Relaxed structures from a DFT study of hexafluorobutadiene adsorbed on θ-TaN(0001), with a full layer of NH in the places of the next N

They can include metastable forms and reference structures, such as a clean host or a free molecule. Learned potentials proposed many of the starting structures, and made any amorphous part.

A slab (C4F6H12N48Ta48), relaxed in r2SCAN+rVV10 with the first 36 atoms held:
118
Lattice="10.1499 0 0 -5.0749 8.79 0 0 0 32" pbc="T T F"
Ta 0 0 5
Ta 5.075 0 5
Ta 2.537 1.465 5
Ta 7.612 1.465 5
Ta 0 2.93 5
Ta 5.075 2.93 5
Ta -2.537 4.395 5
Ta 2.537 4.395 5
Ta 0 5.86 5
Ta 5.075 5.86 5
Ta -2.537 7.325 5
Ta 2.537 7.325 5
N 3.383 0 6.44
N 8.458 0 6.44
N 0.846 1.465 6.44
N 5.921 1.465 6.44
N -1.692 2.93 6.44
N 3.383 2.93 6.44
N 0.846 4.395 6.44
N 5.921 4.395 6.44
N -1.692 5.86 6.44
N 3.383 5.86 6.44
N -4.229 7.325 6.44
N 0.846 7.325 6.44
Ta 0 0 7.88
Ta 5.075 0 7.88
Ta 2.537 1.465 7.88
Ta 7.612 1.465 7.88
Ta 0 2.93 7.88
Ta 5.075 2.93 7.88
Ta -2.537 4.395 7.88
Ta 2.537 4.395 7.88
Ta 0 5.86 7.88
Ta 5.075 5.86 7.88
Ta -2.537 7.325 7.88
Ta 2.537 7.325 7.88
N 3.383 -0.001 9.313
N 8.458 0 9.313
N 0.846 1.465 9.313
N 5.921 1.464 9.313
N 3.383 2.93 9.312
N 8.458 2.929 9.313
N 0.845 4.395 9.313
N 5.92 4.395 9.313
N -1.692 5.859 9.313
N 3.383 5.86 9.313
N -4.229 7.325 9.313
N 0.845 7.324 9.313
Ta 2.537 1.464 10.769
Ta 7.611 1.463 10.772
Ta -0.001 2.928 10.77
Ta 5.074 2.928 10.769
Ta 2.536 4.394 10.77
Ta 7.611 4.393 10.77
Ta -0.002 5.858 10.77
Ta 5.074 5.859 10.77
Ta -2.538 7.324 10.771
Ta 2.536 7.324 10.769
Ta -5.075 8.789 10.77
Ta -0.001 8.788 10.771
N 3.383 -0.001 12.176
N 8.459 0 12.176
N 0.846 1.465 12.174
N 5.92 1.463 12.178
N 3.382 2.931 12.173
N 8.457 2.927 12.177
N 0.845 4.394 12.175
N 5.919 4.395 12.174
N -1.694 5.858 12.175
N 3.383 5.859 12.174
N -4.228 7.324 12.175
N 0.845 7.323 12.175
Ta 0.003 0 13.635
Ta 2.538 1.466 13.634
Ta 7.611 1.461 13.647
Ta -0.002 2.927 13.638
Ta 5.072 2.93 13.632
Ta 2.535 4.396 13.639
Ta 7.608 4.39 13.636
Ta -0.005 5.856 13.637
Ta 5.074 5.861 13.639
Ta -2.536 7.322 13.64
Ta 2.537 7.325 13.632
Ta 0 8.785 13.643
N 3.38 0.005 14.872
N 0.849 1.466 14.87
N 5.914 1.47 14.869
N -1.69 2.934 14.876
N 3.384 2.932 14.869
N 0.846 4.396 14.873
N 5.919 4.396 14.87
N -1.693 5.857 14.873
N 3.384 5.863 14.871
N -4.229 7.328 14.873
N 0.852 7.318 14.866
N 3.39 8.784 14.87
H 3.333 0.05 15.88
H 0.852 1.471 15.882
H 5.866 1.53 15.875
H 3.39 2.933 15.882
H -1.661 2.978 15.886
H 0.854 4.403 15.885
H 5.917 4.399 15.882
H -1.708 5.837 15.884
H 3.385 5.873 15.884
H -4.226 7.333 15.885
H 0.903 7.277 15.873
H 3.443 8.739 15.878
C 6.676 0.102 18.018
F 4.55 1.126 18.001
C 7.385 1.237 17.993
F 8.698 1.249 17.992
F 6.88 2.447 17.968
F -0.033 6.419 18.034
F -1.853 7.614 18.021
C -0.539 7.628 18.024
F 2.293 7.74 18.031
C 0.168 8.764 18.019

A slab (C4F6H12N48Ta48), relaxed in r2SCAN+rVV10 with the first 36 atoms held:
118
Lattice="10.1499 0 0 -5.0749 8.79 0 0 0 32" pbc="T T F"
Ta 0 0 5
Ta 5.075 0 5
Ta 2.537 1.465 5
Ta 7.612 1.465 5
Ta 0 2.93 5
Ta 5.075 2.93 5
Ta -2.537 4.395 5
Ta 2.537 4.395 5
Ta 0 5.86 5
Ta 5.075 5.86 5
Ta -2.537 7.325 5
Ta 2.537 7.325 5
N 3.383 0 6.44
N 8.458 0 6.44
N 0.846 1.465 6.44
N 5.921 1.465 6.44
N -1.692 2.93 6.44
N 3.383 2.93 6.44
N 0.846 4.395 6.44
N 5.921 4.395 6.44
N -1.692 5.86 6.44
N 3.383 5.86 6.44
N -4.229 7.325 6.44
N 0.846 7.325 6.44
Ta 0 0 7.88
Ta 5.075 0 7.88
Ta 2.537 1.465 7.88
Ta 7.612 1.465 7.88
Ta 0 2.93 7.88
Ta 5.075 2.93 7.88
Ta -2.537 4.395 7.88
Ta 2.537 4.395 7.88
Ta 0 5.86 7.88
Ta 5.075 5.86 7.88
Ta -2.537 7.325 7.88
Ta 2.537 7.325 7.88
N 3.383 0 9.313
N 8.458 -0.001 9.313
N 0.845 1.464 9.313
N 5.92 1.464 9.313
N -1.692 2.929 9.312
N 3.383 2.93 9.313
N 0.846 4.395 9.313
N 5.92 4.394 9.313
N -1.691 5.86 9.313
N 3.383 5.859 9.313
N -4.229 7.324 9.313
N 0.845 7.324 9.313
Ta 2.536 1.464 10.77
Ta 7.611 1.463 10.77
Ta -0.001 2.929 10.769
Ta 5.074 2.929 10.77
Ta 2.536 4.394 10.772
Ta 7.612 4.393 10.769
Ta -0.001 5.859 10.771
Ta 5.074 5.858 10.77
Ta -2.538 7.324 10.771
Ta 2.536 7.323 10.769
Ta -0.002 8.789 10.77
Ta 5.074 8.788 10.77
N 3.381 0.001 12.175
N 0.844 1.463 12.174
N 5.92 1.464 12.175
N 3.382 2.931 12.177
N 8.457 2.927 12.173
N 0.845 4.395 12.178
N 5.921 4.393 12.174
N -1.692 5.859 12.176
N 3.384 5.858 12.175
N -4.228 7.324 12.175
N 0.845 7.325 12.175
N 3.383 8.789 12.174
Ta 5.07 0 13.637
Ta 2.533 1.466 13.636
Ta 7.61 1.46 13.639
Ta -0.003 2.926 13.632
Ta 5.073 2.929 13.638
Ta 2.536 4.396 13.647
Ta 7.613 4.39 13.634
Ta 0 5.861 13.643
Ta 5.078 5.856 13.635
Ta -2.536 7.324 13.64
Ta 2.537 7.321 13.632
Ta 5.074 8.786 13.639
N 3.382 0.005 14.873
N 0.845 1.466 14.87
N 5.921 1.465 14.873
N -1.691 2.93 14.869
N 3.384 2.928 14.876
N 0.839 4.391 14.869
N 5.923 4.396 14.87
N -1.695 5.856 14.871
N 3.389 5.867 14.87
N -4.228 7.324 14.873
N 0.852 7.333 14.866
N 3.383 8.789 14.871
H 3.366 0.037 15.884
H 8.459 0 15.883
H 0.844 1.475 15.882
H 5.927 1.47 15.885
H -1.686 2.94 15.882
H 3.412 2.899 15.886
H 0.793 4.347 15.876
H 5.926 4.402 15.882
H -1.74 5.824 15.88
H 3.441 5.92 15.878
H -4.225 7.33 15.885
H 0.901 7.385 15.873
F 1.761 3.436 18.019
C 2.278 4.641 18.02
F 3.591 4.617 17.999
F -0.555 4.779 18.017
C 1.58 5.783 18.034
C 0.148 5.925 18.037
F 2.282 6.929 18.02
F -1.862 7.093 18.017
C -0.549 7.067 18.034
F -0.031 8.272 18.045

A slab (C4F6H12N48Ta48), relaxed in r2SCAN+rVV10 with the first 36 atoms held:
118
Lattice="10.1499 0 0 -5.0749 8.79 0 0 0 32" pbc="T T F"
Ta 0 0 5
Ta 5.075 0 5
Ta 2.537 1.465 5
Ta 7.612 1.465 5
Ta 0 2.93 5
Ta 5.075 2.93 5
Ta -2.537 4.395 5
Ta 2.537 4.395 5
Ta 0 5.86 5
Ta 5.075 5.86 5
Ta -2.537 7.325 5
Ta 2.537 7.325 5
N 3.383 0 6.44
N 8.458 0 6.44
N 0.846 1.465 6.44
N 5.921 1.465 6.44
N -1.692 2.93 6.44
N 3.383 2.93 6.44
N 0.846 4.395 6.44
N 5.921 4.395 6.44
N -1.692 5.86 6.44
N 3.383 5.86 6.44
N -4.229 7.325 6.44
N 0.846 7.325 6.44
Ta 0 0 7.88
Ta 5.075 0 7.88
Ta 2.537 1.465 7.88
Ta 7.612 1.465 7.88
Ta 0 2.93 7.88
Ta 5.075 2.93 7.88
Ta -2.537 4.395 7.88
Ta 2.537 4.395 7.88
Ta 0 5.86 7.88
Ta 5.075 5.86 7.88
Ta -2.537 7.325 7.88
Ta 2.537 7.325 7.88
N 3.383 0 9.313
N 8.457 -0.001 9.313
N 0.846 1.464 9.313
N 5.921 1.465 9.313
N 3.383 2.93 9.313
N 8.457 2.929 9.313
N 0.845 4.394 9.313
N 5.921 4.395 9.313
N -1.692 5.859 9.313
N 3.382 5.86 9.313
N -4.229 7.324 9.312
N 0.846 7.324 9.313
Ta 2.537 1.464 10.77
Ta 7.611 1.463 10.772
Ta -0.001 2.928 10.77
Ta 5.074 2.929 10.77
Ta 2.536 4.394 10.771
Ta 7.612 4.393 10.77
Ta -0.001 5.858 10.77
Ta 5.074 5.859 10.769
Ta -2.538 7.323 10.77
Ta 2.536 7.324 10.771
Ta 0 8.789 10.769
Ta 5.074 8.788 10.769
N 3.382 -0.001 12.174
N 0.847 1.464 12.174
N 5.92 1.466 12.176
N 3.382 2.93 12.175
N 8.456 2.928 12.177
N 0.845 4.392 12.175
N 5.92 4.395 12.174
N -1.692 5.859 12.175
N 3.383 5.86 12.176
N -4.228 7.324 12.173
N 0.844 7.323 12.175
N 3.382 8.788 12.177
Ta 5.074 0 13.632
Ta 2.538 1.464 13.639
Ta 7.609 1.461 13.647
Ta -0.003 2.924 13.636
Ta 5.073 2.932 13.635
Ta 2.534 4.395 13.64
Ta 7.611 4.392 13.638
Ta -0.001 5.854 13.637
Ta 5.075 5.861 13.634
Ta -2.536 7.323 13.639
Ta 2.533 7.322 13.642
Ta -5.074 8.788 13.632
N 3.386 0.002 14.871
N 0.847 1.464 14.87
N 5.913 1.467 14.87
N -1.69 2.933 14.876
N 3.385 2.932 14.873
N 0.844 4.392 14.873
N 5.92 4.398 14.87
N -1.691 5.861 14.873
N 3.389 5.86 14.871
N -4.229 7.326 14.869
N 0.837 7.327 14.866
N 3.391 8.787 14.87
H 3.394 0.007 15.883
H 0.85 1.465 15.882
H 5.852 1.492 15.878
H 3.388 2.937 15.885
H -1.669 2.975 15.886
H 0.833 4.367 15.884
H 5.923 4.403 15.882
H 3.449 5.843 15.88
H -1.689 5.87 15.885
H -4.23 7.332 15.882
H 0.779 7.35 15.873
H 3.461 8.775 15.876
C 7.525 1.109 18.024
F 8.828 1.261 18.024
F 6.892 2.259 18.006
F 2.39 5.088 18.013
F 0.455 6.087 18.045
C 1.758 6.239 18.032
C 2.4 7.413 18.036
F 3.744 7.375 18.015
C 1.809 8.725 18.036
F 0.465 8.762 18.023

A slab (C4F6H12N48Ta48), relaxed in rev-vdW-DF2 with the first 36 atoms held:
118
Lattice="10.1844 0 0 -5.0922 8.8199 0 0 0 32.1088" pbc="T T F"
Ta 0 0 5.017
Ta 5.092 0 5.017
Ta 2.546 1.47 5.017
Ta 7.638 1.47 5.017
Ta 0 2.94 5.017
Ta 5.092 2.94 5.017
Ta -2.546 4.41 5.017
Ta 2.546 4.41 5.017
Ta 0 5.88 5.017
Ta 5.092 5.88 5.017
Ta -2.546 7.35 5.017
Ta 2.546 7.35 5.017
N 3.394 0 6.462
N 8.487 0 6.462
N 0.849 1.47 6.462
N 5.941 1.47 6.462
N -1.698 2.94 6.462
N 3.395 2.94 6.462
N 0.849 4.41 6.462
N 5.941 4.41 6.462
N -1.698 5.88 6.462
N 3.394 5.88 6.462
N -4.243 7.35 6.462
N 0.849 7.35 6.462
Ta 0 0 7.907
Ta 5.092 0 7.907
Ta 2.546 1.47 7.907
Ta 7.638 1.47 7.907
Ta 0 2.94 7.907
Ta 5.092 2.94 7.907
Ta -2.546 4.41 7.907
Ta 2.546 4.41 7.907
Ta 0 5.88 7.907
Ta 5.092 5.88 7.907
Ta -2.546 7.35 7.907
Ta 2.546 7.35 7.907
N 3.395 0 9.345
N 8.486 0 9.345
N 0.849 1.47 9.345
N 5.941 1.47 9.345
N -1.698 2.939 9.345
N 3.394 2.94 9.345
N 0.848 4.41 9.345
N 5.941 4.41 9.344
N -1.697 5.88 9.345
N 3.394 5.88 9.345
N -4.243 7.35 9.344
N 0.849 7.349 9.345
Ta 2.546 1.469 10.806
Ta 7.637 1.469 10.808
Ta -0.001 2.938 10.806
Ta 5.092 2.939 10.806
Ta 2.545 4.409 10.806
Ta 7.638 4.409 10.806
Ta -0.001 5.878 10.806
Ta 5.091 5.879 10.806
Ta -2.546 7.349 10.806
Ta 2.545 7.349 10.807
Ta 0 8.819 10.806
Ta 5.091 8.819 10.806
N 3.394 0 12.215
N 8.487 -0.001 12.217
N 0.85 1.469 12.215
N 5.941 1.471 12.216
N 3.394 2.941 12.215
N 8.486 2.938 12.217
N 0.848 4.408 12.216
N 5.941 4.411 12.215
N -1.698 5.879 12.216
N 3.395 5.88 12.216
N -4.242 7.35 12.214
N 0.848 7.349 12.216
Ta 5.091 0 13.678
Ta 2.546 1.469 13.683
Ta 7.636 1.468 13.689
Ta -0.002 2.936 13.681
Ta 5.091 2.942 13.68
Ta 2.544 4.41 13.683
Ta 7.637 4.408 13.683
Ta -0.001 5.875 13.682
Ta 5.092 5.881 13.68
Ta -2.545 7.349 13.683
Ta 2.544 7.348 13.684
Ta -5.091 8.818 13.678
N 3.397 0.002 14.922
N 0.849 1.47 14.922
N 5.935 1.472 14.921
N -1.696 2.942 14.925
N 3.396 2.941 14.923
N 0.848 4.407 14.923
N 5.94 4.412 14.922
N -1.697 5.881 14.924
N 3.398 5.879 14.922
N -4.243 7.351 14.921
N 0.844 7.351 14.917
N 3.4 8.818 14.921
H 3.404 0.007 15.944
H 0.853 1.471 15.944
H 5.889 1.497 15.94
H 3.4 2.946 15.945
H -1.683 2.977 15.946
H 0.848 4.378 15.943
H 5.942 4.417 15.943
H -1.698 5.887 15.946
H 3.442 5.868 15.942
H -4.243 7.355 15.943
H 0.814 7.366 15.935
H 3.451 8.807 15.939
F 3.555 7.236 18.122
F 5.484 0.09 18.174
F 7.034 2.265 18.214
F 2.005 5.06 18.204
C 2.214 7.391 18.221
C 1.735 8.755 18.23
C 7.571 1.056 18.258
F 8.89 1.097 18.322
C 1.471 6.269 18.268
F 0.155 6.23 18.376

A slab (C4F6H12N48Ta48), relaxed in vdW-DF2 with the first 36 atoms held:
118
Lattice="10.427 0 0 -5.2135 9.03 0 0 0 32.8736" pbc="T T F"
Ta 0 0 5.137
Ta 5.214 0 5.137
Ta 2.606 1.505 5.137
Ta 7.82 1.505 5.137
Ta 0 3.01 5.137
Ta 5.214 3.01 5.137
Ta -2.606 4.515 5.137
Ta 2.606 4.515 5.137
Ta 0 6.02 5.137
Ta 5.213 6.02 5.137
Ta -2.606 7.525 5.137
Ta 2.606 7.525 5.137
N 3.475 0 6.616
N 8.689 0 6.616
N 0.869 1.505 6.616
N 6.083 1.505 6.616
N -1.738 3.01 6.616
N 3.475 3.01 6.616
N 0.869 4.515 6.616
N 6.083 4.515 6.616
N -1.738 6.02 6.616
N 3.475 6.02 6.616
N -4.345 7.525 6.616
N 0.869 7.525 6.616
Ta 0 0 8.095
Ta 5.214 0 8.095
Ta 2.606 1.505 8.095
Ta 7.82 1.505 8.095
Ta 0 3.01 8.095
Ta 5.214 3.01 8.095
Ta -2.606 4.515 8.095
Ta 2.606 4.515 8.095
Ta 0 6.02 8.095
Ta 5.213 6.02 8.095
Ta -2.606 7.525 8.095
Ta 2.606 7.525 8.095
N 3.475 -0.001 9.566
N 8.688 -0.001 9.566
N 0.869 1.504 9.566
N 6.082 1.505 9.566
N 3.475 3.01 9.566
N 8.688 3.009 9.566
N 0.868 4.514 9.566
N 6.082 4.514 9.566
N -1.738 6.019 9.566
N 3.475 6.019 9.566
N -4.345 7.524 9.566
N 0.869 7.524 9.566
Ta 2.606 1.504 11.065
Ta 7.819 1.503 11.066
Ta -0.001 3.008 11.065
Ta 5.213 3.009 11.064
Ta 2.606 4.514 11.065
Ta 7.82 4.513 11.065
Ta -0.001 6.018 11.065
Ta 5.213 6.019 11.064
Ta -2.607 7.524 11.065
Ta 2.605 7.524 11.065
Ta 0 9.029 11.064
Ta 5.212 9.029 11.064
N 3.475 -0.001 12.506
N 0.869 1.504 12.506
N 6.081 1.506 12.507
N 3.474 3.01 12.506
N 8.687 3.008 12.508
N 0.868 4.512 12.507
N 6.082 4.515 12.506
N -1.738 6.019 12.507
N 3.475 6.019 12.507
N -4.344 7.524 12.505
N 0.867 7.523 12.506
N 3.475 9.028 12.508
Ta 5.213 0 14.005
Ta 2.607 1.504 14.012
Ta 7.817 1.502 14.016
Ta -0.003 3.005 14.01
Ta 5.212 3.011 14.008
Ta 2.604 4.515 14.012
Ta 7.819 4.512 14.011
Ta -0.001 6.014 14.01
Ta 5.213 6.02 14.008
Ta -2.606 7.523 14.012
Ta 2.604 7.522 14.013
Ta -5.212 9.028 14.006
N 3.478 0.001 15.26
N 0.869 1.504 15.26
N 6.077 1.507 15.259
N -1.737 3.011 15.264
N 3.476 3.011 15.261
N 0.867 4.511 15.261
N 6.082 4.516 15.259
N -1.737 6.02 15.263
N 3.48 6.018 15.261
N -4.345 7.526 15.259
N 0.861 7.526 15.254
N 3.482 9.028 15.259
H 3.485 0.005 16.278
H 0.871 1.503 16.278
H 6.034 1.53 16.274
H -1.734 3.037 16.281
H 3.479 3.014 16.279
H 0.869 4.484 16.277
H 6.082 4.52 16.277
H -1.738 6.025 16.28
H 3.522 6.006 16.276
H -4.346 7.528 16.276
H 0.817 7.541 16.267
H 3.535 9.016 16.271
F 5.718 0.069 18.487
F 3.603 7.239 18.494
C 7.866 0.92 18.636
F 7.394 2.171 18.553
F 1.923 5.138 18.562
C 1.453 6.391 18.638
C 2.251 7.471 18.594
C 1.856 8.868 18.592
F 9.199 0.894 18.748
F 0.119 6.419 18.745
